Relaxed structures from a DFT study of these cases:
- tetrakis(dimethylamido)hafnium adsorbed on a full inhibitor layer of 3-hexyne (bound by hexyne → C6H9* + ½ H2; 3.4 per nm²) on bare Co(0001)
- the reaction Hf(NMe2)4 → C8H23HfN4* + H* (by C-H scission; Hf(NMe2)4 = tetrakis(dimethylamido)hafnium) at a full inhibitor layer of 3-hexyne (bound by hexyne → C6H9* + ½ H2; 3.4 per nm²) on bare Co(0001)
- the reaction Hf(NMe2)4 → Hf(NMe2)3* + NMe2* (Hf(NMe2)4 = tetrakis(dimethylamido)hafnium) at a full inhibitor layer of 3-hexyne (bound by hexyne → C6H9* + ½ H2; 3.4 per nm²) on bare Co(0001)
- tetrakis(dimethylamido)hafnium adsorbed on a full inhibitor layer of 3-hexyne (bound by hexyne → C6H9* + ½ H2; 3.4 per nm²), less one molecule per cell, on bare Co(0001)
- the reaction Hf(NMe2)4 → C8H23HfN4* + H* (by C-H scission; Hf(NMe2)4 = tetrakis(dimethylamido)hafnium) at a full inhibitor layer of 3-hexyne (bound by hexyne → C6H9* + ½ H2; 3.4 per nm²), less one molecule per cell, on bare Co(0001)
- the reaction Hf(NMe2)4 → Hf(NMe2)3* + NMe2* (Hf(NMe2)4 = tetrakis(dimethylamido)hafnium) at a full inhibitor layer of 3-hexyne (bound by hexyne → C6H9* + ½ H2; 3.4 per nm²), less one molecule per cell, on bare Co(0001)

They can include metastable forms and reference structures, such as a clean host or a free molecule. Learned potentials proposed many of the starting structures, and made any amorphous part.

A slab (C38Co112H69HfN4, net moment 197.4 μB), relaxed in r2SCAN+rVV10 with the first 56 atoms held:
224
Lattice="13.0347 0 0 -6.5174 11.2884 0 0 0 30" pbc="T T F"
Co 3.724 0.537 6
Co 10.242 0.537 6
Co -0.466 1.344 6
Co 6.052 1.344 6
Co 1.862 2.15 6
Co 8.38 2.15 6
Co 4.19 2.957 6
Co 10.707 2.957 6
Co 0 3.763 6
Co 6.517 3.763 6
Co 2.328 4.569 6
Co 8.845 4.569 6
Co -1.862 5.375 6
Co 4.655 5.375 6
Co 0.465 6.182 6
Co 6.983 6.182 6
Co -3.724 6.988 6
Co 2.793 6.988 6
Co -1.397 7.794 6
Co 5.121 7.794 6
Co 0.931 8.601 6
Co 7.448 8.601 6
Co -3.259 9.407 6
Co 3.259 9.407 6
Co -0.931 10.213 6
Co 5.586 10.213 6
Co -5.121 11.02 6
Co 1.397 11.02 6
Co 5.121 0.269 8.001
Co 11.638 0.269 8.001
Co 0.931 1.075 8.001
Co 7.448 1.075 8.001
Co 3.259 1.881 8.001
Co 9.776 1.881 8.001
Co -0.931 2.688 8.001
Co 5.586 2.688 8.001
Co 1.397 3.494 8.001
Co 7.914 3.494 8.001
Co 3.724 4.3 8.001
Co 10.242 4.3 8.001
Co -0.465 5.107 8.001
Co 6.052 5.107 8.001
Co 1.862 5.913 8.001
Co 8.38 5.913 8.001
Co -2.328 6.719 8.001
Co 4.19 6.719 8.001
Co 0 7.526 8.001
Co 6.517 7.526 8.001
Co -4.19 8.332 8.001
Co 2.328 8.332 8.001
Co -1.862 9.138 8.001
Co 4.655 9.138 8.001
Co 0.466 9.945 8.001
Co 6.983 9.945 8.001
Co -3.724 10.751 8.001
Co 2.793 10.751 8.001
Co 3.725 0.553 10.026
Co -0.449 1.346 10.049
Co 8.843 4.573 10.049
Co -1.841 5.376 10.042
Co -3.718 6.99 10.016
Co -1.374 7.806 10.022
Co -3.261 9.419 10.021
Co -0.913 10.223 10.043
Co -5.128 11.03 10.045
Co 10.248 0.546 10.091
Co 6.055 1.359 10.085
Co 8.406 2.149 10.09
Co 1.87 2.156 10.064
Co 10.699 2.939 10.052
Co 4.201 2.967 10.089
Co 0.005 3.798 10.055
Co 6.521 3.755 10.092
Co 2.343 4.567 10.059
Co 4.657 5.349 10.065
Co 0.463 6.201 10.082
Co 6.976 6.185 10.086
Co 2.789 7.007 10.05
Co 5.138 7.798 10.07
Co 0.942 8.639 10.094
Co 7.437 8.585 10.052
Co 3.264 9.412 10.082
Co 5.576 10.208 10.063
Co 1.402 11.031 10.075
Co -0.925 2.692 11.921
Co 10.278 4.295 11.92
Co -2.326 6.741 11.912
Co 4.205 6.722 11.92
Co -4.174 8.343 11.928
Co -1.892 9.125 11.92
Co 7.01 9.932 11.938
Co -3.735 10.737 11.936
Co 5.049 0.231 11.976
Co 11.731 0.26 12.022
Co 0.952 1.069 12.038
Co 3.294 1.841 12.021
Co 1.345 3.48 12
Co 7.913 3.571 12.039
Co 1.876 5.893 11.982
Co 8.473 5.941 12.005
Co -0.035 7.604 12.043
Co 2.765 10.715 12.04
Co 7.466 1.149 12.053
Co 9.792 1.91 12.114
Co 5.585 2.644 12.107
Co 3.691 4.316 12.096
Co -0.502 5.121 12.089
Co 6.016 5.079 12.055
Co 6.515 7.56 12.096
Co 2.287 8.264 12.079
Co 4.628 9.179 12.075
Co 0.435 9.981 12.073
C 6.562 0.057 13.441
C 10.277 0.496 13.442
C 7.061 6.211 13.448
C 1.926 2.15 13.517
C 2.777 3.233 13.481
C 7.548 4.922 13.505
C 0.425 6.233 13.463
C 5.801 1.212 13.581
C 1.454 7.142 13.56
C 4.241 10.491 13.554
C 3.305 4.384 14.127
C -0.485 5.367 14.122
C 6.721 7.406 14.131
C 0.315 10.148 14.133
C 9.986 1.675 14.169
H -1.055 2.495 14.307
H 2.519 5.08 14.402
H -2.019 6.862 14.399
H -4.279 8.055 14.448
H -1.727 9.559 14.515
H 1.333 10.042 14.492
H 9.001 1.717 14.631
H -0.065 4.464 14.559
H 5.74 7.413 14.6
H 0.541 0.967 14.669
H 5.355 3.949 14.689
H 8.971 3.904 14.686
H 7.561 9.323 14.707
C 1.504 1.469 14.812
C 7.938 4.231 14.796
H 3.181 7.116 14.772
C 7.749 8.253 14.839
C 11.092 2.355 14.934
H 7.366 3.304 14.871
H -2.523 5.244 14.858
C -1.676 5.929 14.859
C 2.143 7.456 14.881
H 4.496 8.836 14.892
C -0.726 9.433 14.944
C 4.562 9.922 14.932
H 2.225 0.662 14.994
C 5.145 1.351 14.963
H 4.437 2.172 14.974
C 4.49 4.502 15.043
H -0.523 8.365 14.988
H 2.22 8.535 15.003
H 4.536 0.446 15.065
H 4.786 5.55 15.11
H 5.617 10.142 15.132
H 10.795 3.332 15.313
H 11.412 1.76 15.8
H 0.765 3.229 15.858
H -1.422 6.143 15.907
H 7.754 8.053 15.92
H 2.647 10.39 15.881
C 1.443 2.391 16.025
H 8.451 5.934 16.014
H -0.747 9.814 15.975
H 6.92 0.751 16.071
H 4.25 4.166 16.064
C 7.801 5.061 16.061
H 1.493 5.758 16.094
C 3.715 10.428 16.1
C 6.075 1.437 16.17
H 6.783 5.418 16.211
C 1.557 6.846 16.153
H 6.471 2.442 16.32
H 2.427 2.802 16.26
H -3.562 9.883 16.275
H 10.465 0.169 16.364
H 0.557 7.227 16.366
H 1.087 1.844 16.9
H 8.088 4.473 16.937
H 5.155 6.798 16.944
H 2.197 7.097 17.003
H 3.894 9.809 16.983
H -5.835 10.664 17.042
H 5.532 1.169 17.08
C -3.317 9.736 17.338
H 5.714 8.409 17.403
H -2.583 8.928 17.397
H -3.128 6.619 17.556
H -2.827 10.659 17.686
C 5.38 7.448 17.805
N -4.488 9.427 18.122
C -5.466 10.495 18.067
H 5.857 4.853 18.295
H -2.744 5.074 18.315
H 4.429 7.614 18.337
H 1.47 0.159 18.427
C -2.706 6.165 18.461
H -1.644 6.458 18.5
N 6.389 6.873 18.666
H 6.698 10.267 18.695
C 6.01 5.555 19.13
Hf 8.051 7.858 19.33
N -3.426 6.591 19.643
H 5.07 5.582 19.704
H 6.786 5.136 19.777
H 10.103 4.923 20.844
C -2.877 6.022 20.852
H -1.818 6.291 20.982
H -3.922 9.951 21.078
N 7.533 8.563 21.161
H 5.863 7.357 21.544
H -3.427 6.383 21.722
C -4.739 9.651 21.743
H -5.365 10.538 21.922
C 6.435 8.161 22.01
H 5.745 8.997 22.205
H -4.293 9.366 22.707
H 6.788 7.804 22.989

A slab (C38Co112H69HfN4, net moment 197.4 μB), relaxed in r2SCAN+rVV10 with the first 56 atoms held:
224
Lattice="13.0347 0 0 -6.5174 11.2884 0 0 0 30" pbc="T T F"
Co 3.724 0.537 6
Co 10.242 0.537 6
Co -0.466 1.344 6
Co 6.052 1.344 6
Co 1.862 2.15 6
Co 8.38 2.15 6
Co 4.19 2.957 6
Co 10.707 2.957 6
Co 0 3.763 6
Co 6.517 3.763 6
Co 2.328 4.569 6
Co 8.845 4.569 6
Co -1.862 5.375 6
Co 4.655 5.375 6
Co 0.465 6.182 6
Co 6.983 6.182 6
Co -3.724 6.988 6
Co 2.793 6.988 6
Co -1.397 7.794 6
Co 5.121 7.794 6
Co 0.931 8.601 6
Co 7.448 8.601 6
Co -3.259 9.407 6
Co 3.259 9.407 6
Co -0.931 10.213 6
Co 5.586 10.213 6
Co -5.121 11.02 6
Co 1.397 11.02 6
Co 5.121 0.269 8.001
Co 11.638 0.269 8.001
Co 0.931 1.075 8.001
Co 7.448 1.075 8.001
Co 3.259 1.881 8.001
Co 9.776 1.881 8.001
Co -0.931 2.688 8.001
Co 5.586 2.688 8.001
Co 1.397 3.494 8.001
Co 7.914 3.494 8.001
Co 3.724 4.3 8.001
Co 10.242 4.3 8.001
Co -0.465 5.107 8.001
Co 6.052 5.107 8.001
Co 1.862 5.913 8.001
Co 8.38 5.913 8.001
Co -2.328 6.719 8.001
Co 4.19 6.719 8.001
Co 0 7.526 8.001
Co 6.517 7.526 8.001
Co -4.19 8.332 8.001
Co 2.328 8.332 8.001
Co -1.862 9.138 8.001
Co 4.655 9.138 8.001
Co 0.466 9.945 8.001
Co 6.983 9.945 8.001
Co -3.724 10.751 8.001
Co 2.793 10.751 8.001
Co 3.724 0.552 10.026
Co -0.45 1.345 10.049
Co 8.842 4.572 10.049
Co -1.843 5.375 10.042
Co -3.719 6.989 10.017
Co -1.375 7.805 10.021
Co -3.262 9.418 10.021
Co -0.913 10.221 10.042
Co -5.129 11.029 10.045
Co 10.247 0.544 10.089
Co 6.055 1.358 10.083
Co 8.405 2.148 10.088
Co 1.87 2.155 10.064
Co 10.699 2.938 10.051
Co 4.2 2.966 10.088
Co 0.004 3.797 10.054
Co 6.521 3.754 10.092
Co 2.342 4.567 10.061
Co 4.657 5.348 10.065
Co 0.463 6.201 10.083
Co 6.976 6.185 10.086
Co 2.788 7.006 10.053
Co 5.137 7.796 10.069
Co 0.942 8.639 10.096
Co 7.437 8.584 10.052
Co 3.263 9.41 10.082
Co 5.576 10.207 10.062
Co 1.401 11.03 10.075
Co -0.925 2.691 11.921
Co 10.277 4.293 11.92
Co -2.327 6.741 11.912
Co 4.205 6.722 11.922
Co -4.175 8.342 11.929
Co -1.893 9.126 11.919
Co 7.01 9.932 11.939
Co -3.735 10.736 11.936
Co 5.049 0.231 11.974
Co 11.732 0.258 12.021
Co 0.952 1.068 12.038
Co 3.293 1.841 12.021
Co 1.345 3.48 12
Co 7.914 3.568 12.037
Co 1.874 5.893 11.986
Co 8.472 5.939 12.003
Co -0.036 7.604 12.041
Co 2.765 10.713 12.039
Co 7.466 1.147 12.05
Co 9.791 1.907 12.111
Co 5.584 2.644 12.107
Co 3.692 4.316 12.096
Co -0.503 5.12 12.085
Co 6.016 5.077 12.055
Co 6.515 7.559 12.097
Co 2.285 8.263 12.084
Co 4.628 9.177 12.071
Co 0.434 9.981 12.073
C 6.56 0.059 13.44
C 10.281 0.495 13.441
C 7.06 6.209 13.447
C 1.926 2.151 13.515
C 2.776 3.235 13.479
C 7.543 4.918 13.502
C 0.416 6.233 13.463
C 4.24 10.488 13.548
C 5.799 1.214 13.58
C 1.442 7.144 13.565
C 3.301 4.387 14.126
C -0.506 5.374 14.118
C 6.723 7.404 14.133
C 0.31 10.15 14.133
C 9.98 1.672 14.167
H -1.048 2.442 14.325
H 2.514 5.083 14.396
H -2.026 6.885 14.376
H -4.275 8.039 14.457
H -1.733 9.561 14.512
H 1.328 10.044 14.493
H 8.994 1.706 14.627
H -0.095 4.47 14.561
H 5.741 7.415 14.601
H 0.544 0.967 14.67
H 8.956 3.881 14.677
H 5.351 3.96 14.701
H 7.574 9.316 14.709
C 1.504 1.475 14.812
C 7.927 4.219 14.79
H -2.56 5.271 14.811
C -1.703 5.944 14.837
H 3.162 7.127 14.788
C 7.754 8.245 14.844
C 11.077 2.367 14.93
H 7.346 3.299 14.864
C 2.121 7.458 14.892
H 4.458 8.819 14.872
C -0.733 9.438 14.945
C 4.555 9.903 14.92
H 2.228 0.672 15.001
C 5.142 1.355 14.961
H 4.438 2.18 14.974
C 4.48 4.509 15.05
H -0.529 8.371 14.995
H 2.188 8.537 15.021
H 4.529 0.453 15.061
H 4.771 5.558 15.124
H 5.618 10.09 15.114
H 10.8 3.374 15.238
H 11.348 1.818 15.843
H 0.773 3.25 15.836
H -1.472 6.148 15.892
H 7.752 8.046 15.926
H 2.662 10.468 15.858
C 1.44 2.405 16.018
H 8.46 5.918 16.005
H -0.757 9.824 15.974
H 6.923 0.754 16.063
H 4.236 4.168 16.068
C 7.805 5.048 16.056
H 1.492 5.746 16.095
C 3.727 10.425 16.094
C 6.074 1.434 16.169
H 6.791 5.41 16.217
C 1.533 6.835 16.156
H 6.462 2.44 16.329
H 2.425 2.807 16.261
H -3.634 9.971 16.281
H 10.544 0.139 16.395
H 0.525 7.196 16.36
H 1.066 1.87 16.892
H 8.099 4.457 16.928
H 5.189 6.759 17
H 2.16 7.099 17.013
H 3.849 9.769 16.959
H -5.974 10.67 17.015
H 5.532 1.152 17.075
C -3.4 9.888 17.354
H 5.675 8.394 17.453
H -2.62 9.131 17.464
H -3.303 6.737 17.584
H -2.975 10.855 17.667
C 5.395 7.418 17.859
C -5.603 10.544 18.046
N -4.563 9.54 18.134
H 5.959 4.856 18.348
H 1.269 0.237 18.394
H -2.748 5.251 18.355
H -1.72 6.702 18.372
H 4.444 7.537 18.403
C -2.76 6.348 18.456
N 6.441 6.889 18.705
H 6.57 10.275 18.672
C 6.121 5.56 19.179
Hf 8.039 7.983 19.372
N -3.387 6.788 19.685
H 6.934 5.162 19.794
H 5.203 5.554 19.788
H -2.713 5.199 20.904
C -2.712 6.299 20.862
H -1.66 6.621 20.89
H -4.267 10.403 20.991
N 7.499 8.739 21.179
H 6.1 7.252 21.661
C -4.996 9.983 21.689
H -3.204 6.674 21.761
H -5.784 10.736 21.844
C 6.506 8.18 22.07
H 5.664 8.872 22.228
H -4.49 9.84 22.655
H 6.93 7.956 23.061

A slab (C38Co112H69HfN4, net moment 198.5 μB), relaxed in r2SCAN+rVV10 with the first 56 atoms held:
224
Lattice="13.0347 0 0 -6.5174 11.2884 0 0 0 30" pbc="T T F"
Co 3.724 0.537 6
Co 10.242 0.537 6
Co -0.466 1.344 6
Co 6.052 1.344 6
Co 1.862 2.15 6
Co 8.38 2.15 6
Co 4.19 2.957 6
Co 10.707 2.957 6
Co 0 3.763 6
Co 6.517 3.763 6
Co 2.328 4.569 6
Co 8.845 4.569 6
Co -1.862 5.375 6
Co 4.655 5.375 6
Co 0.465 6.182 6
Co 6.983 6.182 6
Co -3.724 6.988 6
Co 2.793 6.988 6
Co -1.397 7.794 6
Co 5.121 7.794 6
Co 0.931 8.601 6
Co 7.448 8.601 6
Co -3.259 9.407 6
Co 3.259 9.407 6
Co -0.931 10.213 6
Co 5.586 10.213 6
Co -5.121 11.02 6
Co 1.397 11.02 6
Co 5.121 0.269 8.001
Co 11.638 0.269 8.001
Co 0.931 1.075 8.001
Co 7.448 1.075 8.001
Co 3.259 1.881 8.001
Co 9.776 1.881 8.001
Co -0.931 2.688 8.001
Co 5.586 2.688 8.001
Co 1.397 3.494 8.001
Co 7.914 3.494 8.001
Co 3.724 4.3 8.001
Co 10.242 4.3 8.001
Co -0.465 5.107 8.001
Co 6.052 5.107 8.001
Co 1.862 5.913 8.001
Co 8.38 5.913 8.001
Co -2.328 6.719 8.001
Co 4.19 6.719 8.001
Co 0 7.526 8.001
Co 6.517 7.526 8.001
Co -4.19 8.332 8.001
Co 2.328 8.332 8.001
Co -1.862 9.138 8.001
Co 4.655 9.138 8.001
Co 0.466 9.945 8.001
Co 6.983 9.945 8.001
Co -3.724 10.751 8.001
Co 2.793 10.751 8.001
Co 3.729 0.548 10.037
Co -0.448 1.349 10.043
Co 10.703 2.943 10.05
Co -1.839 5.378 10.04
Co -3.72 6.987 10.017
Co 2.789 7.007 10.047
Co -1.374 7.811 10.03
Co 7.436 8.58 10.049
Co -3.261 9.416 10.024
Co -5.128 11.028 10.043
Co 10.249 0.549 10.088
Co 6.049 1.35 10.089
Co 1.874 2.157 10.058
Co 8.411 2.154 10.08
Co 4.203 2.967 10.085
Co 6.522 3.749 10.097
Co 0.008 3.802 10.055
Co 2.346 4.569 10.058
Co 8.843 4.575 10.052
Co 4.66 5.347 10.065
Co 0.462 6.204 10.083
Co 6.976 6.182 10.091
Co 5.137 7.8 10.071
Co 0.943 8.637 10.091
Co 3.266 9.411 10.082
Co -0.912 10.221 10.056
Co 5.575 10.21 10.06
Co 1.406 11.031 10.068
Co -0.921 2.699 11.917
Co 10.277 4.297 11.919
Co -2.327 6.742 11.91
Co 4.207 6.721 11.918
Co -4.183 8.333 11.923
Co 7.006 9.93 11.929
Co 5.054 0.216 12.035
Co 11.736 0.265 12.018
Co 0.953 1.07 12.025
Co 7.472 1.169 12.027
Co 3.291 1.85 12.011
Co 1.349 3.482 11.998
Co 7.912 3.578 12.047
Co 1.877 5.892 11.976
Co 8.471 5.941 12.018
Co -1.898 9.11 11.957
Co -3.757 10.735 11.96
Co 2.775 10.726 12.033
Co 9.8 1.917 12.108
Co 5.586 2.632 12.107
Co 3.697 4.315 12.104
Co -0.503 5.128 12.096
Co 6.013 5.073 12.063
Co -0.035 7.61 12.051
Co 6.508 7.557 12.1
Co 2.29 8.262 12.073
Co 4.625 9.185 12.083
Co 0.462 9.982 12.061
H -2.465 10.406 12.966
C 6.68 0.09 13.448
C 10.283 0.509 13.439
C 1.924 2.156 13.504
C 2.782 3.233 13.486
C 7.544 4.919 13.524
C 0.442 6.228 13.468
C 7.046 6.204 13.453
C 5.877 1.217 13.586
C 1.472 7.136 13.559
C 4.249 10.506 13.562
C 3.312 4.381 14.137
C -0.463 5.361 14.134
C 6.68 7.393 14.134
C 0.48 10.192 14.134
C 9.993 1.693 14.159
H -1.042 2.489 14.314
H 2.526 5.082 14.392
H 1.526 10.093 14.406
H -1.919 6.91 14.489
H -4.331 8.029 14.521
H 0.531 0.951 14.622
H 9.005 1.742 14.613
H -0.042 4.453 14.558
H 5.693 7.377 14.593
H 8.955 3.902 14.721
H 5.363 3.98 14.727
H 3.219 7.131 14.745
H 7.516 9.318 14.7
H -1.513 9.58 14.683
C 1.501 1.438 14.775
C 7.926 4.243 14.827
H -2.527 5.294 14.807
H 2.215 0.619 14.916
C 11.097 2.369 14.932
H 7.343 3.325 14.918
C -1.643 5.927 14.886
C 2.176 7.442 14.875
C 7.685 8.25 14.863
H 4.584 8.875 14.917
C 4.597 9.964 14.945
C 5.234 1.352 14.97
H 4.524 2.172 14.994
H 2.226 8.52 15.012
C -0.484 9.475 15.032
H 4.625 0.446 15.07
C 4.475 4.493 15.084
H -0.264 8.41 15.065
H 5.641 10.239 15.137
H 4.738 5.546 15.207
H 10.808 3.356 15.291
H 11.398 1.782 15.811
H 0.774 3.153 15.903
H 7.641 8.075 15.948
H 7.123 0.907 15.966
C 1.457 2.309 16.025
H -1.412 6.04 15.956
H -3.471 9.964 15.992
H 2.686 10.211 15.992
H 4.225 4.103 16.084
C 7.809 5.081 16.093
H 1.608 5.711 16.087
H 8.486 5.936 16.053
C 1.626 6.801 16.149
H -0.432 9.868 16.059
C 3.746 10.431 16.126
C 6.18 1.42 16.171
H 6.798 5.462 16.243
H 10.345 0.214 16.299
H 2.444 2.714 16.257
H 0.612 7.135 16.373
H 6.407 2.447 16.464
H 1.113 1.723 16.882
H 5.721 0.925 17.031
H 8.082 4.476 16.963
H 2.261 7.079 16.995
H -1.879 8.234 16.964
H 4.075 9.918 17.034
C -3.377 10.43 16.967
H 2.905 0.19 17.091
H -3.518 7.777 17.461
C -2.62 8.328 17.765
N -2.928 9.728 18.029
H 3.691 2.425 18.344
H -2.212 7.847 18.656
H 4.921 1.392 19.073
C 4.015 1.973 19.292
H 1.355 2.331 19.287
H -5.614 9.949 19.328
N 2.988 1.127 19.873
H 7.136 8.318 19.943
H 4.312 2.785 19.972
Hf -2.964 10.489 19.994
C 1.775 1.849 20.182
C 7.39 9.344 20.244
H 0.212 8.73 20.521
H 1.024 1.171 20.589
H -1.453 8.182 20.769
H 1.956 2.64 20.924
N -4.374 9.403 20.946
H 6.565 9.727 20.862
H 0.707 11.195 20.908
N -1.193 10.266 20.954
C -0.703 8.909 21.104
H 5.87 0.963 21.348
C -0.248 11.24 21.451
H 8.464 7.543 21.93
C -4.365 8.602 22.146
H -0.482 8.675 22.155
H -0.026 11.077 22.515
H -3.392 8.665 22.637
H -5.126 8.94 22.864

A slab (C38Co112H69HfN4, net moment 198.6 μB), relaxed in r2SCAN+rVV10 with the first 56 atoms held:
224
Lattice="13.0347 0 0 -6.5174 11.2884 0 0 0 30" pbc="T T F"
Co 3.724 0.537 6
Co 10.242 0.537 6
Co -0.466 1.344 6
Co 6.052 1.344 6
Co 1.862 2.15 6
Co 8.38 2.15 6
Co 4.19 2.957 6
Co 10.707 2.957 6
Co 0 3.763 6
Co 6.517 3.763 6
Co 2.328 4.569 6
Co 8.845 4.569 6
Co -1.862 5.375 6
Co 4.655 5.375 6
Co 0.465 6.182 6
Co 6.983 6.182 6
Co -3.724 6.988 6
Co 2.793 6.988 6
Co -1.397 7.794 6
Co 5.121 7.794 6
Co 0.931 8.601 6
Co 7.448 8.601 6
Co -3.259 9.407 6
Co 3.259 9.407 6
Co -0.931 10.213 6
Co 5.586 10.213 6
Co -5.121 11.02 6
Co 1.397 11.02 6
Co 5.121 0.269 8.001
Co 11.638 0.269 8.001
Co 0.931 1.075 8.001
Co 7.448 1.075 8.001
Co 3.259 1.881 8.001
Co 9.776 1.881 8.001
Co -0.931 2.688 8.001
Co 5.586 2.688 8.001
Co 1.397 3.494 8.001
Co 7.914 3.494 8.001
Co 3.724 4.3 8.001
Co 10.242 4.3 8.001
Co -0.465 5.107 8.001
Co 6.052 5.107 8.001
Co 1.862 5.913 8.001
Co 8.38 5.913 8.001
Co -2.328 6.719 8.001
Co 4.19 6.719 8.001
Co 0 7.526 8.001
Co 6.517 7.526 8.001
Co -4.19 8.332 8.001
Co 2.328 8.332 8.001
Co -1.862 9.138 8.001
Co 4.655 9.138 8.001
Co 0.466 9.945 8.001
Co 6.983 9.945 8.001
Co -3.724 10.751 8.001
Co 2.793 10.751 8.001
Co 3.723 0.546 10.033
Co -0.45 1.347 10.044
Co 8.843 4.577 10.049
Co -1.841 5.379 10.041
Co -3.72 6.994 10.025
Co 2.788 7.006 10.049
Co -1.376 7.81 10.032
Co -3.26 9.419 10.023
Co -0.915 10.216 10.048
Co 10.248 0.547 10.088
Co 6.053 1.356 10.078
Co 1.871 2.157 10.06
Co 8.407 2.152 10.085
Co 10.7 2.942 10.05
Co 4.201 2.966 10.086
Co 0.005 3.799 10.056
Co 6.523 3.751 10.092
Co 2.342 4.566 10.06
Co 4.655 5.347 10.064
Co 0.462 6.201 10.08
Co 6.974 6.182 10.083
Co 5.137 7.8 10.068
Co 0.946 8.639 10.091
Co 7.442 8.581 10.058
Co 3.266 9.412 10.083
Co 5.58 10.207 10.061
Co -5.123 11.027 10.05
Co 1.402 11.033 10.073
Co -0.926 2.696 11.92
Co 10.274 4.296 11.919
Co -2.324 6.729 11.913
Co 4.204 6.72 11.917
Co 6.998 9.932 11.934
Co 5.067 0.24 11.97
Co 11.73 0.264 12.019
Co 0.951 1.065 12.026
Co 7.471 1.16 12.045
Co 3.293 1.838 12.014
Co 1.345 3.476 12.002
Co 7.915 3.576 12.039
Co 1.878 5.891 11.98
Co 8.462 5.947 12.009
Co -0.031 7.607 12.04
Co -4.176 8.338 11.968
Co -1.883 9.121 11.966
Co -3.736 10.743 11.977
Co 2.768 10.723 12.037
Co 9.793 1.915 12.107
Co 5.584 2.643 12.104
Co 3.688 4.311 12.101
Co -0.5 5.124 12.095
Co 6.011 5.073 12.051
Co 6.508 7.557 12.087
Co 2.291 8.265 12.075
Co 4.625 9.184 12.084
Co 0.44 9.985 12.066
H -3.263 9.429 12.988
C 6.601 0.07 13.442
C 10.28 0.509 13.44
C 7.024 6.198 13.444
C 1.925 2.129 13.51
C 2.769 3.218 13.481
C 7.54 4.92 13.508
C 0.44 6.235 13.465
C 5.813 1.207 13.58
C 1.47 7.142 13.558
C 4.242 10.504 13.563
C 3.289 4.367 14.135
C -0.477 5.381 14.131
C 6.655 7.385 14.127
C 0.389 10.171 14.134
C 9.995 1.695 14.158
H -1.031 2.471 14.295
H 2.501 5.061 14.407
H -1.975 6.909 14.412
H 1.424 10.08 14.445
H -4.359 7.99 14.547
H 0.541 0.933 14.647
H 9.012 1.743 14.624
H -0.064 4.475 14.57
H 5.659 7.378 14.566
H -1.626 9.579 14.63
H 5.341 3.939 14.696
H 8.977 3.943 14.706
H 7.51 9.299 14.698
C 1.509 1.425 14.794
C 7.932 4.238 14.804
H 3.208 7.126 14.756
C 11.105 2.38 14.913
H 7.388 3.294 14.871
H -2.52 5.301 14.865
C -1.656 5.966 14.87
C 2.169 7.455 14.876
C 7.657 8.228 14.87
H 4.54 8.874 14.931
H 2.224 0.608 14.953
C 5.152 1.343 14.959
H 4.426 2.148 14.962
H -0.401 8.385 15.024
H 2.235 8.535 14.999
C -0.605 9.453 14.998
C 4.573 9.963 14.951
H 4.563 0.425 15.067
C 4.471 4.482 15.055
H 4.759 5.531 15.14
H 5.621 10.218 15.149
H 10.827 3.379 15.245
H 11.397 1.815 15.809
H 0.788 3.163 15.891
H -1.4 6.168 15.919
H 2.649 10.313 15.936
C 1.463 2.316 16.031
H 8.362 5.962 16.028
H 7.596 8.058 15.952
H -0.565 9.827 16.03
H 6.956 0.815 16.061
H 4.231 4.129 16.07
C 7.759 5.055 16.074
H 1.549 5.749 16.096
C 3.715 10.462 16.114
C 6.078 1.457 16.169
H 6.725 5.362 16.232
C 1.601 6.838 16.153
H -3.601 9.806 16.21
H 10.376 0.234 16.309
H 6.421 2.479 16.333
H 2.451 2.713 16.269
H 0.6 7.207 16.376
H 1.11 1.746 16.893
H 8.08 4.477 16.946
H 5.122 6.885 16.951
H 2.247 7.098 16.996
H 3.975 9.916 17.023
H 5.547 1.147 17.073
H -2.568 8.698 17.128
C -3.257 9.539 17.221
H -5.759 10.541 17.22
H 5.796 8.467 17.366
H -3.129 6.228 17.541
H -2.688 10.405 17.6
C 5.407 7.539 17.79
N -4.36 9.203 18.088
C -5.294 10.307 18.193
H 4.482 7.774 18.34
H 5.685 4.932 18.384
H -4.803 11.227 18.548
C -2.743 6.334 18.553
N 6.388 6.916 18.647
H -1.667 6.457 18.665
H 6.933 10.075 18.897
C 5.907 5.656 19.183
Hf 8.211 7.574 19.238
N 9.506 5.942 19.601
H 6.656 5.2 19.838
H 4.985 5.792 19.768
H -2.452 4.524 20.712
C -2.857 5.537 20.818
H -3.106 8.902 21.015
H -2.017 6.202 21.065
N 7.907 8.322 21.099
H 5.884 7.939 21.439
H 9.478 5.545 21.653
C -3.976 8.978 21.681
C 6.727 8.437 21.92
H -4.154 10.05 21.856
H 6.448 9.489 22.09
H -3.688 8.528 22.643
H 6.873 7.98 22.911
